Relaxed point defects in BaTi6O13 (P-1)

Each is one defect in a periodic cell, named by the atoms that it adds and removes. Nearby atoms may have rearranged, and its site needn't be the most stable one. Unless it was free, the lattice is the bulk crystal's, which may come from another functional.

One O vacancy (Ba6O77Ti36, charge +2), loosely relaxed in r2SCAN:
119
Lattice="-4.8654 1.9494 9.3232 -6.4695 4.5915 -9.3516 -11.1086 -6.6417 0" pbc="T T T"
Ba -15.82 -1.575 -8.153
O -13.577 0.19 -8.019
Ti -8.52 2.637 -7.037
Ti -13.075 1.852 -6.738
O -7.742 4.296 -5.997
O -12.001 0.515 -5.904
O -7.273 1.478 -5.86
O -14.725 1.437 -5.834
O -5.095 3.446 -5.843
O -14.087 -1.316 -5.712
O -9.932 2.393 -5.707
O -16.786 -0.417 -5.606
O -9.37 -0.407 -5.586
Ti -14.589 -2.885 -4.759
Ti -17.548 -2.096 -4.696
Ti -15.056 -0.024 -4.667
Ti -10.546 0.797 -4.686
Ti -10.873 3.743 -4.681
Ti -7.535 0.034 -4.636
O -15.679 -1.685 -3.741
O -11.518 2.114 -3.654
O -4.033 2.159 -3.667
O -18.426 -0.784 -3.643
O -13.058 -2.695 -3.455
O -10.98 -0.732 -3.55
O -16.315 1.07 -3.538
O -8.845 1.118 -3.536
O -6.673 3.089 -3.505
O -9.412 3.994 -3.465
O -6.202 0.274 -3.364
O -13.559 0.274 -3.286
Ti -11.913 -4.059 -2.576
Ti -13.145 2.044 -2.592
Ti -8.333 2.672 -2.61
Ti -12.69 -1.274 -2.412
Ti -5.426 1.961 -2.297
Ti -20.209 -1.116 -2.21
Ti -5.218 -1.007 -2.191
O -19.562 0.459 -1.392
O -4.562 0.563 -1.383
O -14.656 1.782 -1.374
O -10.748 -4.791 -1.282
O -11.454 -2.189 -1.324
O -7.11 1.824 -1.309
O -7.88 4.325 -1.342
O -15.949 -3.305 -1.209
O -8.506 -3.31 -1.18
Ba -16.744 -0.544 -1.224
Ba -9.134 -0.524 -1.224
O -12.315 2.912 -1.177
O -13.189 -4.099 -1.087
O -13.975 -1.346 -1.078
O -17.125 2.409 -1.11
O -9.58 2.41 -1.11
O -10.496 5.13 -1.108
O -6.569 -1.375 -1.023
Ti -14.454 -3.021 -0.213
Ti -10.874 3.435 -0.231
Ti -7.046 -3.059 -0.138
Ti -11.561 -3.552 0.2
Ti -15.421 2.969 0.16
Ti -7.942 2.998 0.179
O -11.995 -5.27 1.03
O -15.855 1.27 1.004
O -8.363 1.303 1.025
O -12.822 -2.525 1.092
O -5.357 -2.547 1.096
O -9.224 4.024 1.057
O -10.061 -3.369 1.2
Ba -5.673 0.442 1.193
O -13.935 3.213 1.157
O -6.438 3.251 1.168
O -11.691 4.666 1.25
O -14.558 -4.397 1.311
O -15.289 -1.886 1.284
O -7.816 -1.885 1.304
O -10.374 -0.62 1.342
Ba -13.22 0.427 1.255
O -10.963 2.155 1.305
O -17.862 -0.647 1.365
O -2.896 -0.569 1.37
Ti -17.219 0.927 2.165
Ti -9.737 0.954 2.164
Ti -2.252 1.014 2.164
Ti -17.008 -2.035 2.297
Ti -9.53 -1.988 2.316
Ti -10.501 3.824 2.543
Ti -14.122 -2.778 2.588
O -8.773 -0.335 3.34
O -13.008 -4.099 3.427
O -16.244 -0.356 3.364
O -9.401 2.503 3.408
O -15.76 -3.181 3.482
O -13.604 -1.216 3.53
O -6.111 -1.179 3.521
O -18.417 -2.26 3.624
O -10.934 -2.219 3.64
O -11.513 0.655 3.581
O -4.013 0.686 3.608
O -6.737 1.593 3.705
Ti -11.565 -3.828 4.636
Ti -11.909 -0.856 4.643
Ti -14.909 -0.127 4.641
Ti -7.404 0.006 4.551
Ti -7.981 2.79 4.649
Ti -4.911 1.991 4.688
O -13.096 0.299 5.591
O -5.612 0.322 5.593
O -12.486 -2.507 5.701
O -8.338 1.242 5.694
O -15.172 -1.584 5.84
O -7.775 -1.479 5.805
O -6.243 3.062 5.811
O -10.463 -0.587 5.885
O -14.689 -4.381 5.963
Ti -9.514 -1.953 6.77
Ti -13.879 -2.731 6.999
O -8.886 -0.303 8.001
Ba -6.663 1.461 8.134

One Ba vacancy (Ba5O78Ti36, charge -2), relaxed in r2SCAN:
119
Lattice="-4.8654 1.9494 9.3232 -6.4695 4.5915 -9.3516 -11.1086 -6.6417 0" pbc="T T T"
O -13.56 0.246 -8.02
Ti -8.509 2.597 -7.036
Ti -13.097 1.851 -6.755
O -7.756 4.273 -5.99
O -12.005 0.521 -5.923
O -14.747 1.462 -5.852
O -7.245 1.479 -5.869
O -5.094 3.435 -5.792
O -14.057 -1.309 -5.71
O -9.924 2.401 -5.708
O -16.838 -0.4 -5.579
O -9.343 -0.392 -5.623
Ti -17.5 -2.076 -4.75
Ti -14.513 -2.853 -4.724
Ti -15.036 -0.02 -4.682
Ti -7.516 0.036 -4.668
Ti -10.554 0.773 -4.72
Ti -10.875 3.741 -4.662
O -15.698 -1.685 -3.764
O -11.506 2.117 -3.663
O -18.44 -0.79 -3.631
O -10.941 -0.749 -3.63
O -4.004 2.156 -3.649
O -13.062 -2.595 -3.456
O -16.345 1.097 -3.524
O -8.838 1.12 -3.548
O -6.666 3.096 -3.509
O -9.405 4.002 -3.466
O -13.694 0.243 -3.378
O -6.181 0.271 -3.38
Ti -11.972 -3.92 -2.638
Ti -8.32 2.666 -2.635
Ti -12.928 1.875 -2.352
Ti -5.416 1.95 -2.342
Ti -20.163 -1.092 -2.183
Ti -12.703 -1.081 -2.197
Ti -5.21 -1.021 -2.173
O -19.5 0.489 -1.452
O -12.067 0.504 -1.39
O -4.58 0.558 -1.372
O -10.789 -4.794 -1.335
O -11.501 -2.283 -1.345
O -14.638 1.77 -1.321
O -7.126 1.808 -1.324
O -7.844 4.323 -1.336
O -15.985 -3.335 -1.205
O -8.528 -3.278 -1.207
Ba -16.743 -0.536 -1.219
Ba -9.276 -0.5 -1.222
O -12.387 3.234 -1.212
O -13.241 -4.167 -1.128
O -9.593 2.436 -1.142
O -17.102 2.452 -1.108
O -10.464 5.125 -1.134
O -14.07 -1.411 -1.045
O -6.589 -1.363 -1.035
Ti -14.468 -3.138 -0.199
Ti -7.055 -3.072 -0.173
Ti -10.865 3.485 -0.249
Ti -11.515 -3.723 0.186
Ti -15.458 2.958 0.181
Ti -7.927 2.987 0.153
O -12.056 -5.316 1.027
O -15.906 1.279 1.017
O -8.376 1.294 1.011
O -9.223 3.981 1.042
O -12.839 -2.613 1.057
O -5.353 -2.5 1.093
O -10.093 -3.29 1.175
Ba -13.203 0.402 1.187
Ba -5.718 0.414 1.204
O -13.956 3.174 1.184
O -6.446 3.218 1.178
O -11.713 4.642 1.237
O -14.606 -4.456 1.3
O -15.288 -1.92 1.285
O -7.822 -1.856 1.302
O -17.809 -0.687 1.323
O -10.976 2.141 1.269
O -10.393 -0.595 1.372
O -2.903 -0.605 1.369
Ti -17.336 0.904 2.142
Ti -9.767 0.99 2.163
Ti -2.281 0.969 2.195
Ti -16.982 -2.042 2.288
Ti -9.539 -1.981 2.323
Ti -10.449 3.929 2.507
Ti -14.067 -2.765 2.558
O -16.25 -0.366 3.343
O -13.018 -4.113 3.424
O -8.766 -0.314 3.363
O -9.398 2.536 3.399
O -15.736 -3.19 3.471
O -13.587 -1.212 3.491
O -6.11 -1.184 3.523
O -18.407 -2.254 3.615
O -10.941 -2.212 3.647
O -11.49 0.657 3.594
O -4.014 0.68 3.598
O -6.731 1.586 3.722
Ti -14.913 -0.121 4.604
Ti -7.421 -0.081 4.628
Ti -7.958 2.767 4.621
Ti -11.58 -3.838 4.668
Ti -11.898 -0.874 4.689
Ti -4.918 2.012 4.68
O -13.092 0.305 5.578
O -5.605 0.327 5.593
O -12.534 -2.485 5.683
O -8.326 1.239 5.71
O -17.336 -3.536 5.781
O -15.181 -1.572 5.807
O -7.706 -1.54 5.84
O -10.438 -0.61 5.899
O -14.697 -4.399 5.966
Ti -9.354 -1.953 6.744
Ti -13.928 -2.749 7.043
O -8.867 -0.286 8.013
Ba -6.569 1.499 8.144

One Ti vacancy (Ba6O78Ti35, charge -4), loosely relaxed in r2SCAN:
119
Lattice="-4.8654 1.9494 9.3232 -6.4695 4.5915 -9.3516 -11.1086 -6.6417 0" pbc="T T T"
O -13.68 0.038 -8.192
Ba -15.826 -1.615 -8.142
Ti -12.428 -0.89 -7.151
Ti -8.522 2.601 -7.032
O -7.758 4.299 -5.99
O -11.956 0.396 -5.882
O -7.268 1.472 -5.857
O -14.13 -1.343 -5.756
O -5.11 3.426 -5.825
O -9.914 2.406 -5.698
O -16.84 -0.448 -5.627
O -9.332 -0.401 -5.6
Ti -10.645 0.786 -4.766
Ti -17.535 -2.089 -4.687
Ti -14.998 0.042 -4.731
Ti -10.983 3.727 -4.739
Ti -14.528 -2.861 -4.634
Ti -7.566 0.015 -4.618
O -15.727 -1.703 -3.75
O -11.502 2.128 -3.655
O -18.432 -0.778 -3.632
O -10.924 -0.768 -3.593
O -4.027 2.158 -3.642
O -16.333 1.072 -3.543
O -8.817 1.113 -3.51
O -6.696 3.087 -3.496
O -13.044 -2.606 -3.438
O -13.65 0.228 -3.394
O -6.179 0.288 -3.381
O -9.418 4.012 -3.433
Ti -11.93 -3.933 -2.598
Ti -8.378 2.682 -2.626
Ti -12.938 1.901 -2.357
Ti -5.442 1.922 -2.312
Ti -20.182 -1.098 -2.222
Ti -12.684 -1.044 -2.212
Ti -5.203 -1.035 -2.194
O -19.525 0.475 -1.392
O -12.064 0.518 -1.382
O -4.571 0.567 -1.363
O -10.749 -4.784 -1.286
O -11.476 -2.272 -1.314
O -14.601 1.758 -1.344
O -7.132 1.825 -1.294
O -7.859 4.347 -1.316
O -15.988 -3.316 -1.212
O -8.423 -3.307 -1.192
Ba -16.752 -0.507 -1.212
Ba -9.219 -0.543 -1.203
O -12.359 3.269 -1.216
O -13.228 -4.136 -1.102
O -14.056 -1.401 -1.055
O -6.552 -1.345 -1.085
O -17.046 2.438 -1.134
O -9.611 2.462 -1.106
O -10.44 5.214 -1.048
Ti -14.502 -3.106 -0.195
Ti -10.87 3.498 -0.2
Ti -6.995 -3.056 0.067
Ti -11.563 -3.602 0.2
Ti -15.461 2.971 0.161
Ti -7.919 2.974 0.185
O -12.025 -5.312 1.032
O -5.343 -2.529 0.966
O -15.877 1.263 1.006
O -8.397 1.301 1.024
O -12.851 -2.566 1.078
O -7.955 -1.765 1.083
O -9.222 4.03 1.071
O -10.096 -3.374 1.194
Ba -5.774 0.248 1.236
Ba -13.212 0.402 1.186
O -13.927 3.196 1.178
O -6.455 3.249 1.192
O -14.601 -4.442 1.298
O -15.302 -1.912 1.281
O -10.985 2.176 1.288
O -11.679 4.7 1.28
O -17.866 -0.65 1.368
O -10.429 -0.602 1.37
O -2.91 -0.591 1.367
Ti -9.8 0.904 2.164
Ti -2.292 0.987 2.189
Ti -17.041 -1.973 2.326
Ti -9.313 -2.031 2.292
Ti -14.123 -2.758 2.591
Ti -10.471 3.828 2.584
O -16.243 -0.381 3.35
O -8.754 -0.331 3.33
O -13.017 -4.1 3.409
O -9.396 2.503 3.418
O -15.74 -3.174 3.498
O -8.419 -3.171 3.48
O -13.588 -1.212 3.494
O -18.424 -2.242 3.634
O -10.965 -2.221 3.627
O -6.069 -1.047 3.596
O -11.49 0.665 3.586
O -3.99 0.707 3.608
O -6.715 1.613 3.724
Ti -11.539 -3.811 4.607
Ti -11.855 -0.89 4.631
Ti -7.357 -0.151 4.593
Ti -14.91 -0.092 4.616
Ti -7.942 2.724 4.643
Ti -4.9 2.003 4.699
O -13.074 0.297 5.579
O -5.589 0.374 5.644
O -12.505 -2.504 5.673
O -8.311 1.253 5.723
O -17.329 -3.518 5.809
O -15.15 -1.563 5.845
O -7.687 -1.553 5.833
O -10.417 -0.613 5.862
O -14.677 -4.385 5.969
Ti -9.387 -1.967 6.758
Ti -13.861 -2.675 7.054
O -8.827 -0.285 7.972
Ba -6.644 1.479 8.093

One interstitial O atom (Ba6O79Ti36, charge -2), loosely relaxed in r2SCAN:
121
Lattice="-4.8654 1.9494 9.3232 -6.4695 4.5915 -9.3516 -11.1086 -6.6417 0" pbc="T T T"
Ba -15.79 -1.609 -8.152
O -13.543 0.198 -8.041
Ti -8.522 2.581 -7.075
Ti -12.412 -0.995 -7.017
O -11.266 0.699 -6.859
Ti -13.023 1.761 -6.795
O -7.721 4.292 -5.979
O -14.185 -1.475 -5.856
O -7.269 1.459 -5.881
O -5.111 3.395 -5.807
O -9.876 2.406 -5.666
O -16.766 -0.427 -5.623
O -9.352 -0.409 -5.586
O -12.786 0.351 -5.397
Ti -10.785 0.738 -4.931
Ti -17.489 -2.069 -4.72
Ti -14.78 0.03 -4.731
Ti -10.869 3.701 -4.659
Ti -14.532 -2.902 -4.631
Ti -7.581 0.033 -4.639
O -15.644 -1.67 -3.77
O -10.981 -0.741 -3.661
O -11.511 2.068 -3.696
O -4.006 2.123 -3.663
O -18.383 -0.767 -3.628
O -16.273 1.14 -3.564
O -8.822 1.119 -3.525
O -14.122 3.025 -3.512
O -6.664 3.113 -3.504
O -13.047 -2.612 -3.422
O -6.182 0.309 -3.429
O -9.415 4.006 -3.436
O -13.771 0.207 -3.159
Ti -11.961 -3.977 -2.596
Ti -8.326 2.651 -2.649
Ti -5.198 -1.026 -2.259
Ti -12.905 1.877 -2.294
Ti -5.428 1.926 -2.339
Ti -20.142 -1.091 -2.202
Ti -12.691 -1.089 -2.16
O -19.526 0.49 -1.393
O -12.022 0.499 -1.356
O -4.578 0.552 -1.397
O -10.761 -4.813 -1.31
O -11.459 -2.288 -1.303
Ba -16.689 -0.54 -1.266
Ba -9.29 -0.455 -1.255
O -7.118 1.821 -1.32
O -7.827 4.353 -1.318
O -15.961 -3.349 -1.206
O -8.524 -3.291 -1.221
O -6.652 -1.331 -1.172
O -14.584 1.834 -1.247
O -12.319 3.278 -1.237
O -13.218 -4.156 -1.086
O -17.059 2.442 -1.057
O -9.579 2.472 -1.119
O -10.41 5.21 -1.054
O -14.031 -1.437 -0.98
Ti -7.018 -2.953 -0.233
Ti -10.841 3.5 -0.207
Ti -14.5 -3.136 -0.146
Ti -11.566 -3.628 0.179
Ti -7.915 3.009 0.154
Ti -15.593 2.74 0.453
O -5.456 -2.352 0.915
O -15.867 0.958 0.873
O -11.988 -5.335 1.032
O -8.37 1.303 1.005
O -12.824 -2.601 1.104
O -13.926 3.194 1.122
O -9.203 4.032 1.066
O -10.071 -3.389 1.173
Ba -13.17 0.344 1.205
Ba -5.698 0.411 1.202
O -6.44 3.237 1.175
O -14.575 -4.472 1.327
O -15.285 -1.956 1.315
O -7.841 -1.889 1.261
O -10.388 -0.601 1.333
O -10.953 2.17 1.279
O -11.665 4.693 1.27
O -17.857 -0.659 1.376
O -2.891 -0.596 1.381
Ti -9.737 0.947 2.157
Ti -2.226 0.976 2.214
Ti -16.997 -2.006 2.285
Ti -9.505 -2.007 2.275
Ti -14.063 -2.81 2.646
Ti -10.48 3.824 2.576
O -8.751 -0.326 3.33
O -12.974 -4.127 3.432
O -8.362 -3.083 3.441
O -16.251 -0.347 3.373
O -9.373 2.493 3.395
O -15.729 -3.207 3.507
O -13.599 -1.225 3.518
O -6.087 -1.237 3.5
O -18.383 -2.288 3.637
O -10.957 -2.204 3.598
O -11.506 0.654 3.584
O -3.997 0.657 3.615
O -6.703 1.56 3.702
Ti -7.401 -0.124 4.617
Ti -7.896 2.745 4.589
Ti -11.398 -3.814 4.682
Ti -11.869 -0.875 4.653
Ti -14.884 -0.098 4.66
Ti -4.891 1.972 4.684
O -13.095 0.291 5.591
O -5.608 0.303 5.589
O -12.5 -2.512 5.678
O -8.314 1.209 5.671
O -17.329 -3.573 5.809
O -15.178 -1.579 5.836
O -10.431 -0.636 5.865
O -14.667 -4.407 5.962
Ti -9.285 -1.895 6.838
Ti -13.893 -2.716 6.987
O -8.887 -0.239 7.907
Ba -6.663 1.438 8.117

One interstitial O atom (Ba6O79Ti36, charge -1, atomic moments summing to 0.9 μB), loosely relaxed in r2SCAN:
121
Lattice="-4.8654 1.9494 9.3232 -6.4695 4.5915 -9.3516 -11.1086 -6.6417 0" pbc="T T T"
Ba -15.786 -1.598 -8.138
O -13.513 0.199 -8.012
Ti -8.503 2.607 -7.059
Ti -13.011 1.782 -6.781
O -11.268 0.763 -6.74
O -7.728 4.297 -5.995
O -7.253 1.457 -5.876
O -14.192 -1.416 -5.801
O -5.112 3.408 -5.815
O -16.803 -0.433 -5.613
O -9.31 -0.421 -5.595
O -9.827 2.449 -5.643
O -12.574 0.322 -5.408
Ti -10.622 0.765 -4.832
Ti -17.508 -2.099 -4.708
Ti -14.979 -0.001 -4.701
Ti -10.868 3.729 -4.666
Ti -14.523 -2.892 -4.64
Ti -7.543 0.019 -4.647
O -15.698 -1.701 -3.749
O -11.486 2.096 -3.679
O -4.019 2.129 -3.658
O -18.417 -0.784 -3.627
O -10.915 -0.753 -3.628
O -16.309 1.099 -3.558
O -8.851 1.11 -3.55
O -14.137 3.028 -3.527
O -6.686 3.086 -3.508
O -13.044 -2.608 -3.442
O -6.182 0.288 -3.403
O -9.417 4.012 -3.429
O -13.739 0.208 -3.295
Ti -11.965 -3.965 -2.595
Ti -8.345 2.645 -2.642
Ti -12.899 1.888 -2.334
Ti -5.433 1.912 -2.337
Ti -20.162 -1.097 -2.194
Ti -12.698 -1.082 -2.187
Ti -5.202 -1.049 -2.219
O -19.535 0.487 -1.385
O -12.046 0.502 -1.387
O -4.583 0.538 -1.386
O -10.765 -4.807 -1.306
O -11.477 -2.282 -1.317
O -14.599 1.814 -1.294
O -7.137 1.811 -1.325
O -7.839 4.344 -1.32
O -15.978 -3.359 -1.203
O -8.532 -3.296 -1.201
Ba -16.72 -0.543 -1.242
Ba -9.278 -0.478 -1.244
O -12.341 3.265 -1.231
O -13.226 -4.152 -1.096
O -6.648 -1.353 -1.147
O -17.095 2.421 -1.111
O -9.594 2.463 -1.121
O -10.427 5.202 -1.05
O -14.049 -1.424 -1.023
Ti -14.503 -3.126 -0.175
Ti -7.012 -3.003 -0.218
Ti -10.855 3.492 -0.208
Ti -11.566 -3.62 0.184
Ti -7.926 3.003 0.153
Ti -15.53 2.803 0.296
O -5.427 -2.387 0.9
O -15.857 1.049 0.861
O -11.998 -5.317 1.031
O -8.368 1.3 1.006
O -12.83 -2.585 1.089
O -13.954 3.199 1.149
O -9.208 4.03 1.063
O -10.068 -3.386 1.18
Ba -13.167 0.362 1.191
Ba -5.708 0.412 1.202
O -6.45 3.252 1.173
O -14.582 -4.455 1.313
O -15.293 -1.935 1.299
O -7.813 -1.9 1.295
O -10.369 -0.621 1.345
O -10.953 2.16 1.279
O -11.667 4.685 1.27
O -17.846 -0.635 1.389
O -2.892 -0.59 1.374
Ti -9.735 0.941 2.156
Ti -2.25 0.983 2.197
Ti -17 -2.016 2.297
Ti -9.492 -2.02 2.297
Ti -17.207 0.94 2.275
Ti -14.086 -2.782 2.609
Ti -10.466 3.824 2.573
O -8.745 -0.335 3.337
O -12.998 -4.115 3.429
O -16.222 -0.349 3.365
O -9.373 2.49 3.4
O -15.741 -3.189 3.494
O -8.315 -3.131 3.463
O -13.578 -1.23 3.509
O -6.073 -1.228 3.504
O -18.399 -2.273 3.634
O -10.937 -2.226 3.616
O -11.486 0.647 3.583
O -3.998 0.679 3.61
O -6.714 1.571 3.709
Ti -11.861 -0.886 4.643
Ti -7.403 -0.105 4.621
Ti -7.912 2.748 4.608
Ti -11.519 -3.836 4.67
Ti -14.86 -0.112 4.674
Ti -4.898 1.99 4.689
O -13.072 0.279 5.589
O -5.605 0.321 5.591
O -12.502 -2.511 5.683
O -8.313 1.211 5.69
O -17.335 -3.557 5.803
O -15.172 -1.586 5.837
O -10.417 -0.632 5.86
O -14.674 -4.401 5.966
Ti -9.317 -1.931 6.773
Ti -13.907 -2.72 7.01
O -8.892 -0.29 7.951
Ba -6.657 1.446 8.111

One interstitial O atom (Ba6O79Ti36, charge -3, atomic moments summing to 0.9 μB), loosely relaxed in r2SCAN:
121
Lattice="-4.8654 1.9494 9.3232 -6.4695 4.5915 -9.3516 -11.1086 -6.6417 0" pbc="T T T"
Ba -15.78 -1.607 -8.154
O -13.554 0.207 -8.045
Ti -8.518 2.588 -7.079
Ti -12.394 -0.98 -7.001
O -11.25 0.707 -6.864
Ti -13.014 1.736 -6.801
O -7.716 4.296 -5.985
O -14.181 -1.47 -5.853
O -7.258 1.459 -5.881
O -5.108 3.399 -5.81
O -9.846 2.421 -5.681
O -16.761 -0.427 -5.625
O -9.327 -0.44 -5.597
O -12.771 0.349 -5.38
Ti -10.803 0.745 -4.942
Ti -17.486 -2.068 -4.721
Ti -14.778 0.027 -4.727
Ti -10.888 3.65 -4.672
Ti -14.527 -2.907 -4.628
Ti -7.592 0.031 -4.645
O -15.646 -1.67 -3.77
O -11.543 2.092 -3.668
O -4.01 2.127 -3.664
O -18.381 -0.768 -3.631
O -10.988 -0.763 -3.608
O -16.273 1.138 -3.561
O -8.828 1.118 -3.53
O -14.129 3.023 -3.505
O -6.669 3.112 -3.507
O -13.048 -2.616 -3.421
O -6.183 0.308 -3.427
O -9.423 4.004 -3.435
O -13.772 0.207 -3.15
Ti -8.337 2.655 -2.655
Ti -11.942 -3.975 -2.605
Ti -5.203 -1.027 -2.259
Ti -12.904 1.876 -2.282
Ti -5.433 1.921 -2.341
Ti -20.144 -1.091 -2.21
Ti -12.67 -1.084 -2.167
O -19.525 0.486 -1.395
O -4.581 0.553 -1.393
O -10.759 -4.821 -1.307
O -11.455 -2.291 -1.296
Ba -16.684 -0.537 -1.262
Ba -9.286 -0.455 -1.259
O -12.024 0.5 -1.336
O -7.122 1.82 -1.322
O -7.827 4.351 -1.325
O -15.961 -3.35 -1.212
O -8.527 -3.293 -1.22
O -6.653 -1.33 -1.17
O -14.597 1.833 -1.24
O -12.328 3.284 -1.222
O -13.215 -4.158 -1.086
O -17.068 2.443 -1.056
O -9.584 2.47 -1.122
O -10.411 5.212 -1.057
O -14.024 -1.44 -0.985
Ti -14.493 -3.131 -0.157
Ti -7.023 -2.958 -0.225
Ti -10.841 3.505 -0.207
Ti -11.57 -3.63 0.185
Ti -7.91 3.007 0.152
Ti -15.589 2.745 0.45
O -5.456 -2.347 0.913
O -15.868 0.96 0.877
O -11.987 -5.335 1.036
O -8.37 1.3 1.004
O -12.826 -2.603 1.105
O -13.922 3.196 1.117
O -9.199 4.033 1.062
O -10.073 -3.386 1.176
Ba -13.175 0.338 1.213
Ba -5.699 0.414 1.21
O -6.443 3.238 1.169
O -14.575 -4.473 1.32
O -15.288 -1.952 1.309
O -7.852 -1.872 1.252
O -10.392 -0.598 1.334
O -10.952 2.172 1.28
O -11.651 4.697 1.268
O -17.863 -0.654 1.368
O -2.883 -0.592 1.367
Ti -9.736 0.946 2.163
Ti -2.236 0.98 2.214
Ti -17.002 -1.986 2.285
Ti -9.493 -2.002 2.275
Ti -10.474 3.823 2.575
Ti -14.084 -2.805 2.653
O -8.758 -0.324 3.332
O -12.973 -4.124 3.431
O -8.356 -3.088 3.44
O -16.26 -0.383 3.371
O -9.368 2.494 3.395
O -15.736 -3.216 3.502
O -13.592 -1.239 3.522
O -6.1 -1.217 3.503
O -18.393 -2.282 3.631
O -10.95 -2.204 3.604
O -11.504 0.651 3.586
O -3.999 0.651 3.596
O -6.708 1.563 3.691
Ti -7.384 -0.133 4.618
Ti -7.887 2.737 4.597
Ti -11.401 -3.81 4.671
Ti -11.881 -0.878 4.655
Ti -14.898 -0.05 4.66
Ti -4.882 1.939 4.676
O -13.087 0.289 5.603
O -5.617 0.323 5.587
O -12.492 -2.518 5.681
O -8.314 1.216 5.676
O -17.33 -3.564 5.804
O -15.168 -1.59 5.84
O -10.434 -0.635 5.869
O -14.66 -4.41 5.957
Ti -9.289 -1.898 6.839
Ti -13.897 -2.714 6.982
O -8.89 -0.239 7.915
Ba -6.661 1.446 8.105

One interstitial Ba atom (Ba7O78Ti36, charge +2), loosely relaxed in r2SCAN:
121
Lattice="-4.8654 1.9494 9.3232 -6.4695 4.5915 -9.3516 -11.1086 -6.6417 0" pbc="T T T"
O -13.395 0.217 -8.009
Ti -8.558 2.692 -7.011
Ti -13.114 1.851 -6.746
O -7.754 4.318 -5.998
O -12.018 0.552 -5.861
O -14.197 -1.307 -5.796
O -7.387 1.494 -5.779
O -5.141 3.412 -5.831
O -9.953 2.433 -5.745
O -9.384 -0.408 -5.569
O -16.897 -0.396 -5.53
Ti -14.521 -2.829 -4.705
Ti -17.534 -2.113 -4.707
Ti -10.908 3.723 -4.699
Ti -15.063 0.011 -4.609
Ti -7.588 -0.046 -4.559
Ti -10.56 0.77 -4.643
O -15.726 -1.674 -3.752
O -11.509 2.155 -3.657
O -4.011 2.19 -3.663
O -8.264 -1.646 -3.643
O -18.478 -0.791 -3.575
O -10.988 -0.732 -3.6
O -13.071 -2.573 -3.498
O -16.356 1.103 -3.522
O -8.892 1.106 -3.52
O -6.706 3.095 -3.502
O -9.421 3.985 -3.483
O -13.701 0.276 -3.405
O -6.165 0.286 -3.385
Ti -12.011 -3.912 -2.647
Ti -8.383 2.653 -2.63
Ti -5.411 1.948 -2.373
Ti -20.236 -1.118 -2.276
Ti -12.935 1.925 -2.339
Ti -12.771 -1.014 -2.231
Ti -5.136 -0.971 -2.24
O -11.537 -2.212 -1.42
O -12.111 0.536 -1.393
O -4.536 0.589 -1.405
O -7.125 1.713 -1.402
O -10.82 -4.725 -1.274
Ba -16.691 -0.509 -1.287
O -19.623 0.421 -1.325
O -14.625 1.813 -1.336
O -7.9 4.249 -1.257
O -16.073 -3.324 -1.194
Ba -9.306 -0.582 -1.181
O -12.394 3.273 -1.212
O -13.287 -4.056 -1.119
O -14.127 -1.399 -1.086
O -6.55 -1.336 -1.074
O -9.624 2.311 -1.145
O -17.044 2.464 -1.097
O -8.49 -3.4 -1.039
O -10.391 5.014 -1.043
Ti -14.594 -3.079 -0.185
Ti -6.915 -2.948 -0.213
Ti -10.907 3.286 -0.182
Ti -11.729 -3.396 0.076
Ti -7.798 2.719 0.073
Ti -15.359 3.045 0.148
Ba -19.855 -1.028 0.95
O -8.141 1.032 0.905
O -10.33 -2.73 0.991
O -11.987 -5.111 1.065
O -5.323 -2.471 1.099
O -12.942 -2.447 1.078
O -15.703 1.365 1.064
O -13.871 3.302 1.135
Ba -5.55 0.344 1.2
Ba -13.172 0.392 1.243
O -9.228 3.313 1.203
O -6.492 3.322 1.171
O -14.584 -4.412 1.319
O -15.294 -1.916 1.311
O -7.845 -1.906 1.318
O -17.52 -0.587 1.304
O -2.831 -0.515 1.331
O -11.556 4.657 1.304
O -10.385 -0.338 1.421
O -11.176 2.101 1.353
Ba -9.416 -4.827 1.53
Ti -9.561 1.21 2.039
Ti -17.031 0.993 2.193
Ti -2.222 1.068 2.174
Ti -16.907 -2.051 2.356
Ti -9.559 -1.673 2.397
Ti -14.069 -2.732 2.617
Ti -10.682 3.762 2.704
O -8.753 -0.186 3.326
O -8.359 -3.174 3.43
O -16.244 -0.377 3.422
O -13.027 -4.074 3.464
O -15.742 -3.16 3.505
O -18.483 -2.215 3.534
O -6.126 -1.176 3.525
O -9.467 2.475 3.532
O -13.607 -1.212 3.575
O -4.021 0.704 3.614
O -10.945 -2.173 3.662
O -11.582 0.65 3.688
O -6.727 1.635 3.721
Ti -7.951 2.799 4.631
Ti -11.9 -0.868 4.707
Ti -14.908 -0.115 4.687
Ti -7.392 -0.048 4.667
Ti -4.953 1.989 4.659
Ti -11.631 -3.823 4.763
O -5.636 0.339 5.589
O -8.314 1.253 5.727
O -17.364 -3.508 5.779
O -12.542 -2.498 5.767
O -7.718 -1.525 5.806
O -15.179 -1.585 5.871
O -10.428 -0.592 5.903
O -14.746 -4.419 6.022
Ti -9.36 -1.926 6.74
Ti -13.978 -2.73 7.101
O -8.828 -0.244 8.001
Ba -6.513 1.494 8.13
